Relaxed structures from a DFT study of one He atom in hydrogenated amorphous silicon carbonitride (SiCN:H) with 39% H (modelled as Si36N22C28H54)

They can include metastable forms, forms that only their symmetry keeps from distorting, and reference structures, such as a clean host or a free molecule. Many lattices were held, and may come from another functional. Learned potentials proposed many of the starting structures, and made any amorphous part.

A cell of the film with one added He (28 C, 54 H, 1 He, 22 N and 36 Si atoms), relaxed in r2SCAN+rVV10:
141
Lattice="11.5422 -0.4428 -0.017 -0.4551 11.1188 -0.7802 -0.0184 -0.7588 11.5805" pbc="T T T"
H 0.429 0.941 -0.059
Si 1.511 5.243 0.022
Si 5.471 7.431 -0.041
Si 2.544 2.314 0.079
N 11.339 4.261 0.106
H 2.99 7.922 0.198
Si 4.758 4.522 0.258
H 4.463 0.859 0.364
H 6.068 8.661 0.547
N 5.633 3.067 0.57
H 1.518 6.554 0.732
Si 11.222 2.675 0.82
C 2.824 4.088 0.812
H 3.022 0.021 0.927
H 9.789 2.281 0.922
C 3.556 0.98 0.966
H 10.727 10.458 1.004
Si 7.722 5.463 1.098
C 5.805 5.928 1.065
H 8.431 7.742 1.423
H 1.39 0.025 1.848
Si 6.256 3.107 2.146
H 9.616 6.658 2.081
C 8.535 6.851 2.06
N 7.782 3.999 2.153
H 4.504 9.235 2.169
H 0.131 10.268 2.37
C 0.493 -0.008 2.459
C 0.454 3.157 2.502
Si 2.19 3.843 2.59
H 6.952 9.091 2.569
H 2.903 10.285 2.6
Si 4.062 1.326 2.724
H 9.415 1.081 2.899
N 5.898 1.59 2.915
Si 5.519 5.798 2.959
H -0.149 3.844 3.106
N 5.188 4.112 3.079
H 10.382 4.994 3.148
H 1.23 5.882 3.178
N 6.619 8.491 3.323
Si 0.139 1.564 3.413
N 3.132 2.66 3.432
Si 4.9 8.623 3.45
N 2.003 5.326 3.548
N 4.332 6.983 3.529
N 9.983 1.06 3.748
Si 7.785 7.275 3.727
N 3.584 0.071 3.773
Si 8.135 4.395 3.878
H -0.033 7.566 4.028
H 7.223 10.378 4.014
C 9.911 4.99 4.139
H 10.51 9.669 4.117
C 6.891 5.78 4.288
Si 4.318 3.386 4.435
Si 3.126 6.214 4.516
Si 6.534 1.612 4.581
H 0.86 1.624 4.698
H 10.406 4.202 4.722
N 9.023 7.675 4.838
N 4.265 9.553 4.792
Si 10.403 6.639 4.897
C 7.896 2.907 4.965
C -0.433 10.262 5.032
C 7.593 0.238 5.245
Si 9.07 1.363 5.166
H 9.072 8.588 5.267
H 0.044 9.319 5.308
Si 4.068 0.096 5.411
C 4.088 4.921 5.431
C 4.979 1.882 5.52
H 0.842 -0.177 5.559
N 2.56 7.387 5.728
Si 5.808 5.647 5.865
H 6.372 8.052 5.946
Si 3.953 8.448 6.14
H 11.191 1.627 6.22
H 1.043 4.501 6.197
H 7.248 0.096 6.278
C 5.574 7.459 6.415
H 3.015 0.165 6.454
C 10.231 1.25 6.625
H 7.897 9.712 6.57
C 11.024 6.648 6.67
Si 7.898 3.462 6.779
Si 1.34 6.852 6.931
H 10.737 7.657 7.011
Si 3.299 4.745 7.062
C 1.488 5.025 7.054
Si 10.707 -0.46 7.223
Si 5.191 2.67 7.186
C 8.747 9.864 7.241
N 9.516 3.95 7.271
C 6.31 4.329 7.268
H 7.787 2.136 7.47
H 5.732 7.553 7.493
H 4.465 10.347 7.558
N 3.638 3.193 7.705
H 8.976 8.91 7.729
C 3.744 9.523 7.65
H 2.748 9.954 7.768
Si 10.012 5.523 7.856
H 7.966 6.761 7.892
H 1.431 -0.297 7.975
Si 10.139 2.448 8.03
H 5.714 1.72 8.208
N 4.082 5.811 8.246
C 0.527 -0.034 8.542
N 8.695 6.392 8.498
N 1.829 7.336 8.544
H -0.117 10.256 8.458
N 0.271 2.86 8.631
H 3.98 8.968 8.561
Si 0.813 4.49 8.714
H 8.863 -0.562 8.805
Si 5.535 5.07 8.919
H 1.439 8.171 8.969
H 3.459 0.929 9.331
Si 3.387 3.32 9.409
C 10.916 5.035 9.362
H 6.268 7.334 9.385
Si 0.967 1.499 9.49
Si 2.941 6.327 9.451
H 8.229 2.401 9.719
C 9.323 2.358 9.706
C 2.824 1.659 9.839
C 2.163 4.672 9.893
H -0.22 6.35 9.908
C 6.37 6.387 9.943
N 4.874 3.917 10.102
H 9.634 1.442 10.225
Si 8.187 6.22 10.15
Si 10.019 3.917 10.57
H 3.86 8.23 10.71
H 8.752 7.38 10.899
C 3.7 7.166 10.958
N 8.555 4.764 11.111
He 7.26 -0.499 11.197
C 0.66 1.239 11.36
H 6.111 1.916 11.358

A cell of the film with one added He (28 C, 54 H, 1 He, 22 N and 36 Si atoms), relaxed in r2SCAN+rVV10:
141
Lattice="11.5422 -0.4428 -0.017 -0.4551 11.1188 -0.7802 -0.0184 -0.7588 11.5805" pbc="T T T"
He 0.425 9.058 -0.398
H 0.414 0.946 -0.057
Si 1.5 5.247 0.02
Si 5.458 7.434 -0.045
Si 2.531 2.318 0.077
N 11.327 4.266 0.105
H 2.979 7.923 0.196
Si 4.745 4.525 0.255
H 4.448 0.858 0.361
H 6.056 8.665 0.543
N 5.621 3.071 0.568
H 1.51 6.556 0.732
Si 11.21 2.68 0.821
C 2.812 4.091 0.809
H 3.006 0.025 0.927
H 9.777 2.286 0.925
C 3.542 0.982 0.963
H 10.718 10.473 1.032
Si 7.71 5.467 1.097
C 5.793 5.932 1.062
H 8.417 7.747 1.421
H 1.378 0.055 1.853
Si 6.242 3.112 2.144
H 9.603 6.664 2.079
C 8.522 6.856 2.058
N 7.769 4.004 2.151
H 4.491 9.24 2.166
H 0.144 10.288 2.383
C 0.49 0.013 2.477
C 0.441 3.169 2.503
Si 2.179 3.85 2.587
H 6.939 9.096 2.564
H 2.887 10.29 2.597
Si 4.048 1.33 2.721
H 9.41 1.106 2.902
N 5.884 1.595 2.913
Si 5.506 5.802 2.957
H -0.159 3.862 3.102
N 5.175 4.116 3.076
H 10.366 5 3.146
H 1.218 5.889 3.174
N 6.606 8.496 3.319
Si 0.13 1.584 3.425
N 3.118 2.664 3.428
Si 4.886 8.628 3.447
N 1.992 5.333 3.544
N 4.319 6.988 3.526
Si 7.771 7.28 3.725
N 3.57 0.075 3.771
N 9.973 1.077 3.754
Si 8.121 4.4 3.877
H -0.048 7.572 4.026
H 7.212 10.384 4.007
C 9.896 4.995 4.137
H 10.491 9.68 4.117
C 6.877 5.785 4.286
Si 4.304 3.391 4.432
Si 3.114 6.219 4.513
Si 6.52 1.616 4.58
H 0.848 1.65 4.713
H 10.393 4.207 4.719
N 9.008 7.679 4.838
N 4.252 9.558 4.79
Si 10.388 6.644 4.896
C 7.88 2.912 4.964
C 11.09 9.827 5.016
C 7.579 0.242 5.242
Si 9.054 1.369 5.168
H 9.055 8.591 5.269
H 0.027 9.327 5.304
Si 4.053 0.1 5.409
C 4.075 4.925 5.428
C 4.964 1.886 5.518
H 0.822 -0.166 5.563
N 2.547 7.391 5.725
Si 5.794 5.651 5.863
H 6.358 8.056 5.944
Si 3.939 8.453 6.138
H 11.172 1.628 6.225
H 1.031 4.5 6.193
H 7.232 0.095 6.274
C 5.56 7.462 6.413
H 3 0.168 6.451
C 10.212 1.252 6.629
H 7.877 9.718 6.58
C 11.01 6.651 6.667
Si 7.883 3.465 6.778
Si 1.326 6.853 6.926
C 1.474 5.026 7.049
H 10.725 7.66 7.009
Si 3.285 4.748 7.059
Si 10.688 -0.458 7.228
Si 5.176 2.673 7.184
C 8.731 9.862 7.247
N 9.502 3.953 7.269
C 6.295 4.333 7.266
H 7.772 2.14 7.47
H 5.718 7.557 7.491
C 3.73 9.527 7.648
H 4.452 10.352 7.557
N 3.624 3.196 7.703
H 8.962 8.903 7.723
H 2.734 9.957 7.766
Si 9.998 5.526 7.853
H 7.954 6.765 7.889
H 1.413 -0.297 7.977
Si 10.124 2.452 8.032
H 5.7 1.724 8.206
N 4.068 5.814 8.243
C 0.51 -0.032 8.545
N 8.682 6.395 8.495
N 1.82 7.34 8.538
H -0.134 10.259 8.463
N 0.257 2.862 8.63
H 3.966 8.973 8.559
Si 0.8 4.492 8.71
H 8.854 -0.573 8.822
Si 5.521 5.072 8.916
H 1.399 8.154 8.97
H 3.444 0.932 9.329
Si 3.373 3.323 9.406
C 10.903 5.037 9.357
Si 2.928 6.33 9.447
H 6.255 7.336 9.381
Si 0.952 1.502 9.491
H 8.215 2.406 9.722
C 9.309 2.362 9.707
C 2.81 1.662 9.837
C 2.149 4.675 9.889
H -0.231 6.35 9.902
C 6.357 6.389 9.939
N 4.861 3.919 10.098
Si 8.174 6.224 10.147
H 9.622 1.447 10.226
Si 10.007 3.921 10.569
H 3.844 8.233 10.708
H 8.739 7.383 10.896
C 3.688 7.169 10.955
N 8.543 4.769 11.109
C 0.647 1.244 11.361
H 6.099 1.917 11.357

A cell of the film with one added He (28 C, 54 H, 1 He, 22 N and 36 Si atoms), relaxed in r2SCAN+rVV10:
141
Lattice="11.5422 -0.4428 -0.017 -0.4551 11.1188 -0.7802 -0.0184 -0.7588 11.5805" pbc="T T T"
H 0.411 0.946 -0.06
Si 1.498 5.247 0.018
Si 5.455 7.433 -0.047
Si 2.528 2.318 0.074
N 11.325 4.266 0.104
H 2.974 7.926 0.192
Si 4.744 4.525 0.252
H 4.446 0.861 0.357
H 6.053 8.664 0.54
N 5.62 3.071 0.566
H 1.506 6.558 0.728
Si 11.207 2.679 0.818
C 2.81 4.091 0.807
H 3.006 0.024 0.923
H 9.774 2.286 0.922
C 3.541 0.983 0.96
H 10.71 10.465 1.033
Si 7.708 5.468 1.096
C 5.791 5.931 1.06
H 8.418 7.747 1.423
H 1.372 0.041 1.847
Si 6.241 3.112 2.143
H 9.601 6.661 2.082
C 8.521 6.856 2.059
N 7.768 4.004 2.15
H 4.489 9.239 2.163
H 0.137 10.284 2.385
C 0.485 0.005 2.474
C 0.439 3.165 2.499
Si 2.176 3.849 2.584
H 6.937 9.094 2.563
H 2.889 10.289 2.592
Si 4.047 1.329 2.718
H 9.408 1.101 2.9
N 5.883 1.595 2.911
Si 5.503 5.801 2.955
H -0.162 3.857 3.099
N 5.172 4.115 3.074
H 10.366 4.999 3.148
H 1.214 5.887 3.172
N 6.603 8.495 3.317
Si 0.129 1.579 3.421
N 3.116 2.663 3.426
Si 4.883 8.627 3.444
N 1.989 5.331 3.543
N 4.316 6.987 3.523
Si 7.767 7.279 3.726
N 3.569 0.074 3.767
N 9.972 1.073 3.752
Si 8.119 4.4 3.876
H -0.054 7.573 4.026
H 7.211 10.384 4.006
C 9.894 4.995 4.139
H 10.479 9.675 4.115
C 6.873 5.785 4.285
Si 4.302 3.39 4.43
Si 3.11 6.218 4.511
Si 6.518 1.615 4.578
H 0.847 1.647 4.708
H 10.389 4.207 4.722
N 9.002 7.678 4.841
N 4.248 9.557 4.786
Si 10.384 6.645 4.897
C 7.879 2.912 4.963
C 11.08 9.826 5.011
C 7.578 0.242 5.241
Si 9.053 1.37 5.165
H 9.052 8.592 5.267
H 0.02 9.328 5.301
Si 4.051 0.099 5.405
C 4.072 4.924 5.426
C 4.962 1.885 5.515
H 0.81 -0.167 5.552
N 2.544 7.391 5.722
Si 5.791 5.651 5.861
H 6.354 8.056 5.942
Si 3.935 8.452 6.135
H 11.171 1.63 6.223
H 1.026 4.503 6.193
H 7.231 0.095 6.272
H 2.996 0.168 6.445
C 5.556 7.463 6.411
C 10.21 1.255 6.627
H 7.878 9.717 6.588
C 11.008 6.653 6.668
Si 7.881 3.466 6.776
Si 1.324 6.854 6.925
C 1.472 5.028 7.049
H 10.724 7.662 7.01
Si 3.282 4.747 7.056
Si 10.686 -0.455 7.225
Si 5.174 2.672 7.181
N 9.498 3.956 7.271
C 6.293 4.333 7.264
C 8.733 9.869 7.254
H 7.771 2.141 7.469
H 5.714 7.557 7.489
H 4.442 10.355 7.55
C 3.724 9.529 7.643
N 3.621 3.195 7.7
H 8.967 8.913 7.736
H 2.726 9.957 7.757
H 1.42 -0.263 7.948
Si 9.997 5.529 7.855
H 7.958 6.777 7.895
Si 10.121 2.454 8.03
H 5.698 1.723 8.203
N 4.066 5.812 8.241
H -0.102 10.251 8.435
C 0.519 -0.024 8.53
N 8.684 6.402 8.501
N 1.816 7.339 8.537
N 0.254 2.864 8.629
H 3.96 8.978 8.555
Si 0.797 4.493 8.71
H 8.854 -0.561 8.822
Si 5.518 5.071 8.913
H 1.434 8.179 8.957
H 3.44 0.932 9.327
Si 3.371 3.323 9.404
C 10.902 5.037 9.359
Si 2.926 6.33 9.444
H 6.251 7.335 9.379
Si 0.95 1.503 9.488
H 8.212 2.408 9.72
C 9.306 2.364 9.706
C 2.808 1.663 9.835
C 2.148 4.675 9.888
H -0.23 6.35 9.905
C 6.352 6.388 9.937
N 4.859 3.918 10.096
H 9.618 1.449 10.225
Si 8.168 6.225 10.15
He -0.288 8.732 10.514
Si 10.005 3.922 10.569
H 3.844 8.233 10.705
H 8.72 7.385 10.907
C 3.684 7.17 10.952
N 8.541 4.77 11.109
C 0.643 1.243 11.357
H 6.098 1.917 11.355

A cell of the film with one added He (28 C, 54 H, 1 He, 22 N and 36 Si atoms), relaxed in r2SCAN+rVV10:
141
Lattice="11.5422 -0.4428 -0.017 -0.4551 11.1188 -0.7802 -0.0184 -0.7588 11.5805" pbc="T T T"
H 0.44 0.955 -0.062
Si 1.525 5.257 0.014
Si 5.483 7.442 -0.05
Si 2.556 2.327 0.072
N -0.189 4.718 0.118
Si 4.771 4.533 0.25
H 3.001 7.937 0.188
H 4.474 0.869 0.355
H 6.081 8.673 0.537
N 5.647 3.079 0.563
H 1.534 6.567 0.724
Si 11.235 2.689 0.816
C 2.838 4.1 0.804
H 3.033 0.034 0.92
H 9.802 2.296 0.919
C 3.569 0.992 0.958
H 10.743 10.48 1.026
Si 7.735 5.476 1.092
C 5.818 5.94 1.057
H 8.444 7.755 1.417
H 1.404 0.053 1.85
Si 6.269 3.121 2.14
N 7.795 4.013 2.147
H 9.628 6.671 2.076
C 8.548 6.864 2.054
H 4.516 9.248 2.16
H 0.163 10.294 2.382
C 0.515 0.017 2.472
C 0.467 3.175 2.497
Si 2.204 3.858 2.582
H 6.965 9.104 2.559
H 2.913 10.299 2.592
Si 4.074 1.339 2.716
H 9.436 1.112 2.897
N 5.911 1.603 2.908
Si 5.532 5.811 2.952
H -0.134 3.867 3.097
N 5.2 4.125 3.071
H 10.393 5.008 3.142
H 1.242 5.896 3.169
N 6.631 8.505 3.314
Si 0.156 1.59 3.419
N 3.143 2.673 3.424
Si 4.912 8.637 3.441
N 2.017 5.341 3.54
N 4.344 6.996 3.521
N 9.999 1.083 3.749
Si 7.796 7.289 3.721
N 3.597 0.084 3.766
Si 8.147 4.409 3.873
H -0.024 7.581 4.022
H 7.239 10.393 4.002
C 9.922 5.004 4.134
H 10.515 9.687 4.112
C 6.902 5.794 4.281
Si 4.33 3.399 4.427
Si 3.139 6.228 4.508
Si 6.546 1.625 4.574
H 0.873 1.659 4.707
H 10.418 4.216 4.716
N 9.033 7.689 4.834
N 4.277 9.566 4.784
Si 10.413 6.654 4.892
C 7.907 2.921 4.959
C -0.428 10.279 5.027
C 7.606 0.251 5.237
Si 9.081 1.378 5.162
H 9.08 8.601 5.264
H 0.052 9.337 5.299
Si 4.08 0.109 5.403
C 4.1 4.933 5.423
C 4.99 1.894 5.512
H 0.846 -0.157 5.555
N 2.572 7.401 5.719
Si 5.819 5.66 5.858
H 6.383 8.064 5.939
Si 3.964 8.461 6.132
H 11.199 1.638 6.219
H 1.054 4.515 6.19
H 7.259 0.105 6.268
H 3.027 0.177 6.446
C 5.585 7.471 6.408
C 10.238 1.262 6.624
H 7.903 9.732 6.573
C 11.036 6.661 6.663
Si 7.909 3.475 6.773
Si 1.352 6.864 6.923
C 1.501 5.037 7.047
H 10.751 7.67 7.006
Si 3.311 4.756 7.054
Si 10.714 -0.447 7.222
Si 5.202 2.682 7.179
C 8.757 9.874 7.242
N 9.527 3.963 7.266
C 6.321 4.341 7.261
H 7.798 2.15 7.465
H 5.743 7.566 7.486
C 3.757 9.535 7.643
H 4.482 10.356 7.552
N 3.649 3.204 7.697
H 8.986 8.915 7.719
H 2.763 9.972 7.758
Si 10.025 5.537 7.851
H 7.983 6.78 7.89
H 1.44 -0.283 7.967
Si 10.149 2.461 8.027
H 5.726 1.732 8.2
N 4.096 5.82 8.238
C 0.538 -0.022 8.537
N 8.711 6.408 8.496
N 1.842 7.347 8.535
H -0.104 10.266 8.452
N 0.282 2.871 8.625
H 3.99 8.98 8.554
Si 0.825 4.501 8.707
H 8.879 -0.559 8.815
Si 5.548 5.079 8.911
H 1.499 8.211 8.938
H 3.47 0.942 9.323
Si 3.399 3.332 9.401
C 10.93 5.045 9.355
Si 2.954 6.339 9.441
H 6.28 7.343 9.376
Si 0.978 1.511 9.485
H 8.241 2.415 9.717
C 9.335 2.371 9.703
C 2.835 1.671 9.832
C 2.176 4.685 9.884
H -0.201 6.358 9.898
C 6.381 6.396 9.934
N 4.887 3.926 10.094
Si 8.198 6.233 10.146
H 9.647 1.457 10.221
Si 10.033 3.931 10.565
He -0.072 8.68 10.641
H 3.873 8.243 10.701
C 3.713 7.18 10.948
H 8.752 7.393 10.901
N 8.569 4.778 11.106
C 0.672 1.252 11.355
H 6.125 1.925 11.352

A cell of the film with one added He (28 C, 54 H, 1 He, 22 N and 36 Si atoms), relaxed in r2SCAN+rVV10:
141
Lattice="11.5422 -0.4428 -0.017 -0.4551 11.1188 -0.7802 -0.0184 -0.7588 11.5805" pbc="T T T"
H 0.391 0.943 -0.063
Si 1.476 5.245 0.019
Si 5.435 7.431 -0.044
Si 2.507 2.315 0.075
N 11.303 4.263 0.103
H 2.954 7.923 0.194
Si 4.722 4.523 0.254
H 4.426 0.861 0.358
H 6.033 8.661 0.544
N 5.598 3.068 0.566
H 1.484 6.554 0.73
Si 11.186 2.676 0.817
C 2.788 4.089 0.808
H 2.987 0.022 0.922
H 9.753 2.282 0.919
C 3.521 0.981 0.961
H 10.694 10.458 1.002
Si 7.686 5.464 1.095
C 5.77 5.928 1.061
H 8.395 7.744 1.42
H 1.356 0.026 1.845
Si 6.22 3.109 2.142
N 7.746 4.001 2.149
H 9.579 6.66 2.077
C 8.499 6.853 2.056
H 4.468 9.236 2.165
H 0.097 10.269 2.369
C 0.459 -0.007 2.458
C 0.418 3.158 2.498
Si 2.154 3.845 2.586
H 6.917 9.093 2.565
H 2.867 10.287 2.595
Si 4.026 1.327 2.719
H 9.38 1.077 2.897
N 5.863 1.59 2.909
Si 5.483 5.799 2.956
H 11.358 3.402 3.086
N 5.152 4.112 3.076
H 10.347 4.995 3.144
H 1.194 5.884 3.174
N 6.583 8.493 3.319
Si 0.104 1.566 3.41
N 3.096 2.661 3.427
Si 4.863 8.624 3.446
N 1.967 5.328 3.545
N 4.295 6.984 3.525
N 9.948 1.061 3.746
Si 7.748 7.276 3.724
N 3.549 0.072 3.769
Si 8.099 4.397 3.875
H -0.07 7.568 4.025
H 7.188 10.379 4.011
C 9.875 4.992 4.135
H 10.473 9.67 4.114
C 6.855 5.782 4.284
Si 4.282 3.388 4.431
Si 3.09 6.216 4.512
Si 6.498 1.613 4.576
H 0.826 1.625 4.695
H 10.371 4.204 4.718
N 8.987 7.676 4.836
N 4.229 9.554 4.789
Si 10.366 6.641 4.894
C 7.86 2.908 4.961
C 11.072 9.821 5.012
C 7.557 0.24 5.242
Si 9.034 1.365 5.162
H 9.035 8.588 5.264
H 0.007 9.322 5.305
Si 4.032 0.097 5.407
C 4.052 4.922 5.427
C 4.943 1.883 5.515
H 0.805 -0.175 5.555
N 2.525 7.389 5.725
Si 5.772 5.648 5.861
H 6.337 8.053 5.942
Si 3.918 8.45 6.138
H 11.154 1.629 6.217
H 1.007 4.504 6.194
H 7.211 0.099 6.274
H 2.979 0.166 6.449
C 5.539 7.459 6.412
C 10.195 1.252 6.622
H 7.861 9.714 6.564
C 10.988 6.65 6.666
Si 7.862 3.463 6.774
Si 1.304 6.854 6.927
H 10.701 7.659 7.007
Si 3.263 4.746 7.058
C 1.452 5.027 7.051
Si 10.67 -0.458 7.22
Si 5.154 2.671 7.182
C 8.709 9.867 7.237
N 9.48 3.952 7.267
C 6.274 4.33 7.264
H 7.752 2.138 7.467
H 5.698 7.555 7.49
C 3.714 9.526 7.648
H 4.434 10.351 7.553
N 3.602 3.195 7.701
H 8.938 8.914 7.727
H 2.717 9.957 7.767
Si 9.976 5.525 7.852
H 7.93 6.763 7.888
H 1.395 -0.294 7.97
Si 10.103 2.45 8.027
H 5.678 1.722 8.204
N 4.046 5.812 8.242
C 0.491 -0.032 8.539
N 8.659 6.393 8.494
N 1.795 7.339 8.54
H -0.152 10.257 8.454
N 0.235 2.862 8.627
H 3.953 8.974 8.559
Si 0.777 4.492 8.71
H 8.823 -0.558 8.799
Si 5.499 5.07 8.915
H 1.407 8.175 8.964
H 3.423 0.932 9.327
Si 3.351 3.322 9.405
C 10.88 5.037 9.358
Si 2.906 6.329 9.447
H 6.231 7.334 9.381
Si 0.93 1.501 9.487
H 8.193 2.404 9.716
C 9.287 2.361 9.702
C 2.788 1.661 9.835
C 2.127 4.674 9.889
H -0.255 6.352 9.904
C 6.334 6.388 9.939
N 4.839 3.917 10.098
Si 8.151 6.222 10.146
H 9.601 1.446 10.221
Si 9.984 3.919 10.567
H 3.825 8.232 10.708
H 8.718 7.38 10.896
C 3.665 7.168 10.954
He 7.129 -0.707 11.118
N 8.519 4.766 11.107
C 0.624 1.241 11.356
H 6.077 1.917 11.354
